Relaxed structures: Fm-3m CoSi2(111) on R-3m Sb2Te2Se(0001)

9 cells of CoSi2(111) on 7 of Sb2Te2Se(0001), with [1-10] along [41-50]; the film is strained by −1.3% and −1.3% in the plane and +1.2% along its normal. The learned potential PET-MAD placed the film on the substrate, for up to three pairs of terminations. DFT then relaxed up to 6 Å on each side of the interface, with the rest of the substrate held and the rest of the film rigid, and the same atoms of each slab alone.

The interface (36 Co, 42 Sb, 21 Se, 72 Si and 42 Te atoms), relaxed in r2SCAN+rVV10:
213
Lattice="-2.0995 10.9095 0 -8.3982 -7.273 0 0 0 56" pbc="T T F"
Te -6.294 -3.638 7.489
Te -8.393 -0.001 7.489
Te -4.194 -0.001 7.489
Te -10.493 3.635 7.489
Te -6.294 3.635 7.489
Te -2.095 3.635 7.489
Te -4.194 7.272 7.489
Sb -8.395 -2.423 9.213
Sb -4.195 -2.423 9.213
Sb -6.295 1.214 9.213
Sb -2.096 1.213 9.213
Sb -8.395 4.85 9.213
Sb -4.195 4.85 9.213
Sb -2.096 8.486 9.213
Se -8.392 -4.846 11.009
Se -6.293 -1.21 11.009
Se -2.094 -1.21 11.009
Se -8.392 2.427 11.009
Se -4.193 2.427 11.009
Se -6.293 6.063 11.009
Se -2.094 6.063 11.009
Sb -6.299 -3.637 12.803
Sb -8.398 0 12.803
Sb -4.199 0 12.803
Sb 0 0 12.803
Sb -6.299 3.636 12.803
Sb -2.1 3.636 12.803
Sb -4.199 7.273 12.803
Te -8.398 -2.424 14.537
Te -4.199 -2.424 14.537
Te -6.299 1.212 14.537
Te -2.099 1.212 14.537
Te -8.398 4.849 14.537
Te -4.199 4.849 14.537
Te -2.099 8.485 14.537
Te -8.398 -4.849 17.646
Te -6.299 -1.212 17.646
Te -2.1 -1.212 17.646
Te -8.398 2.424 17.646
Te -4.199 2.424 17.646
Te -6.299 6.061 17.646
Te -2.099 6.061 17.646
Sb -6.299 -3.637 19.381
Sb -8.398 0 19.381
Sb -4.199 0 19.381
Sb 0 0 19.381
Sb -6.299 3.636 19.381
Sb -2.1 3.636 19.381
Sb -4.199 7.273 19.381
Se -8.398 -2.424 21.162
Se -4.199 -2.424 21.162
Se -6.299 1.212 21.162
Se -2.099 1.212 21.162
Se -8.398 4.849 21.162
Se -4.199 4.849 21.162
Se -2.099 8.485 21.162
Sb -8.398 -4.849 22.944
Sb -6.299 -1.212 22.944
Sb -2.1 -1.212 22.944
Sb -8.398 2.424 22.944
Sb -4.199 2.424 22.944
Sb -6.299 6.061 22.944
Sb -2.099 6.061 22.944
Te -6.299 -3.637 24.678
Te -8.398 0 24.678
Te -4.199 0 24.678
Te 0 0 24.678
Te -6.299 3.636 24.678
Te -2.1 3.636 24.678
Te -4.199 7.273 24.678
Te -8.398 -2.424 27.787
Te -4.199 -2.424 27.787
Te -6.299 1.212 27.787
Te -2.099 1.212 27.787
Te -8.398 4.849 27.787
Te -4.199 4.849 27.787
Te -2.099 8.485 27.787
Sb -8.398 -4.849 29.521
Sb -6.299 -1.212 29.521
Sb -2.1 -1.212 29.521
Sb -8.398 2.424 29.521
Sb -4.199 2.424 29.521
Sb -6.299 6.061 29.521
Sb -2.099 6.061 29.521
Se -8.389 -0.023 31.293
Se -0.02 0.01 31.278
Se -2.103 3.635 31.325
Se -6.278 3.654 31.299
Se -4.197 7.253 31.343
Se -6.314 -3.626 31.364
Se -4.187 0.014 31.357
Sb -8.384 -2.409 33.129
Sb -4.206 -2.424 33.135
Sb -6.269 1.204 33.14
Sb -2.105 1.208 33.124
Sb -4.218 4.859 33.116
Sb -8.408 4.892 33.152
Sb -2.125 8.473 33.158
Te -8.36 -4.832 34.92
Te -6.291 -1.203 34.883
Te -2.083 -1.213 34.898
Te -8.399 2.419 34.918
Te -4.198 2.389 34.909
Te -6.314 6.054 34.887
Te -2.129 6.095 34.922
Si -7.048 -5.004 37.848
Si -1.458 -0.177 37.848
Si -8.456 2.272 37.799
Si -4.253 -2.578 37.876
Si -7.733 -1.36 37.867
Si -4.961 1.052 37.865
Si -2.149 3.483 37.894
Si -5.67 4.712 37.867
Si -2.85 7.125 37.852
Co -6.352 -2.999 38.544
Co -3.568 -0.561 38.544
Co -7.056 0.662 38.546
Co -0.769 1.84 38.548
Co -7.764 4.287 38.541
Co -4.941 6.719 38.543
Co -2.147 9.126 38.543
Co -4.264 3.091 38.55
Co -1.434 5.491 38.554
Si -8.447 -3.414 39.319
Si -5.665 -0.972 39.326
Si -9.149 0.245 39.321
Si -2.872 1.456 39.315
Si -6.364 2.676 39.318
Si -9.854 3.871 39.317
Si -3.545 5.105 39.319
Si -7.045 6.303 39.326
Si -4.253 8.741 39.325
Si -6.351 -2.989 40.836
Si -3.56 -0.561 40.836
Si -7.055 0.654 40.836
Si -0.757 1.856 40.837
Si -4.258 3.081 40.839
Si -7.755 4.288 40.832
Si -1.447 5.5 40.842
Si -4.949 6.718 40.835
Si -2.152 9.135 40.833
Co -8.453 -3.405 41.621
Co -5.662 -0.975 41.627
Co -9.154 0.241 41.628
Co -2.864 1.456 41.619
Co -6.356 2.669 41.624
Co -9.853 3.877 41.624
Co -3.551 5.095 41.621
Co -7.048 6.301 41.625
Co -4.256 8.734 41.627
Si -7.051 -5.02 42.398
Si -4.257 -2.591 42.397
Si -7.76 -1.385 42.398
Si -1.459 -0.163 42.398
Si -4.962 1.044 42.397
Si -8.456 2.257 42.399
Si -2.158 3.469 42.397
Si -5.653 4.682 42.398
Si -2.858 7.111 42.399
Si -8.442 -3.361 43.914
Si -5.643 -0.936 43.914
Si -9.142 0.276 43.914
Si -2.844 1.488 43.914
Si -6.343 2.7 43.914
Si -9.842 3.912 43.914
Si -3.543 5.125 43.914
Si -7.043 6.337 43.914
Si -4.243 8.761 43.914
Co -7.045 -4.977 44.712
Co -4.245 -2.553 44.712
Co -7.745 -1.341 44.712
Co -1.446 -0.129 44.712
Co -4.945 1.084 44.712
Co -8.444 2.296 44.712
Co -2.146 3.508 44.712
Co -5.645 4.72 44.712
Co -2.846 7.145 44.712
Si -6.343 -2.957 45.51
Si -3.543 -0.533 45.51
Si -7.042 0.68 45.51
Si -0.744 1.892 45.51
Si -4.243 3.104 45.51
Si -7.742 4.316 45.51
Si -1.444 5.528 45.51
Si -4.943 6.74 45.51
Si -2.143 9.165 45.51
Si -7.043 -4.981 47.007
Si -4.244 -2.556 47.007
Si -7.743 -1.344 47.007
Si -1.444 -0.132 47.007
Si -4.943 1.08 47.007
Si -8.443 2.292 47.007
Si -2.144 3.505 47.007
Si -5.643 4.717 47.007
Si -2.844 7.141 47.007
Co -6.344 -2.962 47.818
Co -3.545 -0.538 47.818
Co -7.044 0.675 47.818
Co -0.745 1.887 47.818
Co -4.245 3.099 47.818
Co -7.744 4.311 47.818
Co -1.445 5.523 47.818
Co -4.944 6.735 47.818
Co -2.145 9.16 47.818
Si -8.444 -3.363 48.456
Si -5.644 -0.938 48.456
Si -9.144 0.274 48.456
Si -2.845 1.486 48.456
Si -6.344 2.698 48.456
Si -9.844 3.91 48.456
Si -3.545 5.122 48.456
Si -7.044 6.335 48.456
Si -4.245 8.759 48.456

The strained slab of Fm-3m CoSi2(111) alone (36 Co and 72 Si atoms), relaxed in r2SCAN+rVV10:
108
Lattice="-2.0995 10.9095 0 -8.3982 -7.273 0 0 0 24" pbc="T T F"
Si -7.06 -5.031 6.682
Si -4.261 -2.607 6.682
Si -7.76 -1.395 6.682
Si -1.462 -0.183 6.682
Si -4.961 1.029 6.682
Si -8.46 2.242 6.682
Si -2.161 3.454 6.682
Si -5.66 4.666 6.682
Si -2.861 7.09 6.682
Co -6.363 -3.017 7.371
Co -3.563 -0.593 7.371
Co -7.062 0.619 7.371
Co -0.764 1.831 7.371
Co -4.263 3.044 7.371
Co -7.762 4.256 7.371
Co -1.464 5.468 7.371
Co -4.963 6.68 7.371
Co -2.163 9.104 7.371
Si -8.463 -3.422 8.157
Si -5.663 -0.998 8.157
Si -9.162 0.214 8.157
Si -2.864 1.427 8.157
Si -6.363 2.639 8.157
Si -9.862 3.851 8.157
Si -3.564 5.063 8.157
Si -7.063 6.275 8.157
Si -4.263 8.7 8.157
Si -6.361 -3.015 9.663
Si -3.562 -0.59 9.663
Si -7.061 0.622 9.663
Si -0.763 1.834 9.663
Si -4.262 3.046 9.663
Si -7.761 4.259 9.663
Si -1.463 5.471 9.663
Si -4.962 6.683 9.663
Si -2.162 9.107 9.663
Co -8.463 -3.425 10.462
Co -5.664 -1.001 10.462
Co -9.163 0.211 10.462
Co -2.865 1.423 10.462
Co -6.364 2.635 10.462
Co -9.863 3.848 10.462
Co -3.564 5.06 10.462
Co -7.064 6.272 10.462
Co -4.264 8.696 10.462
Si -7.066 -5.048 11.231
Si -4.266 -2.624 11.231
Si -7.766 -1.412 11.231
Si -1.467 -0.199 11.231
Si -4.966 1.013 11.231
Si -8.465 2.225 11.231
Si -2.167 3.437 11.231
Si -5.666 4.649 11.231
Si -2.867 7.074 11.231
Si -8.452 -3.395 12.75
Si -5.652 -0.971 12.75
Si -9.152 0.241 12.75
Si -2.853 1.453 12.75
Si -6.352 2.666 12.75
Si -9.852 3.878 12.75
Si -3.553 5.09 12.75
Si -7.052 6.302 12.75
Si -4.253 8.726 12.75
Co -7.054 -5.012 13.548
Co -4.255 -2.587 13.548
Co -7.754 -1.375 13.548
Co -1.456 -0.163 13.548
Co -4.955 1.049 13.548
Co -8.454 2.261 13.548
Co -2.155 3.474 13.548
Co -5.655 4.686 13.548
Co -2.855 7.11 13.548
Si -6.352 -2.991 14.347
Si -3.553 -0.567 14.347
Si -7.052 0.645 14.347
Si -0.753 1.857 14.347
Si -4.253 3.069 14.347
Si -7.752 4.282 14.347
Si -1.453 5.494 14.347
Si -4.952 6.706 14.347
Si -2.153 9.13 14.347
Si -7.053 -5.015 15.843
Si -4.253 -2.591 15.843
Si -7.752 -1.379 15.843
Si -1.454 -0.167 15.843
Si -4.953 1.046 15.843
Si -8.452 2.258 15.843
Si -2.154 3.47 15.843
Si -5.653 4.682 15.843
Si -2.853 7.107 15.843
Co -6.354 -2.996 16.654
Co -3.554 -0.572 16.654
Co -7.053 0.64 16.654
Co -0.755 1.852 16.654
Co -4.254 3.064 16.654
Co -7.753 4.277 16.654
Co -1.455 5.489 16.654
Co -4.954 6.701 16.654
Co -2.155 9.125 16.654
Si -8.453 -3.397 17.292
Si -5.654 -0.973 17.292
Si -9.153 0.239 17.292
Si -2.855 1.451 17.292
Si -6.354 2.664 17.292
Si -9.853 3.876 17.292
Si -3.554 5.088 17.292
Si -7.054 6.3 17.292
Si -4.254 8.725 17.292
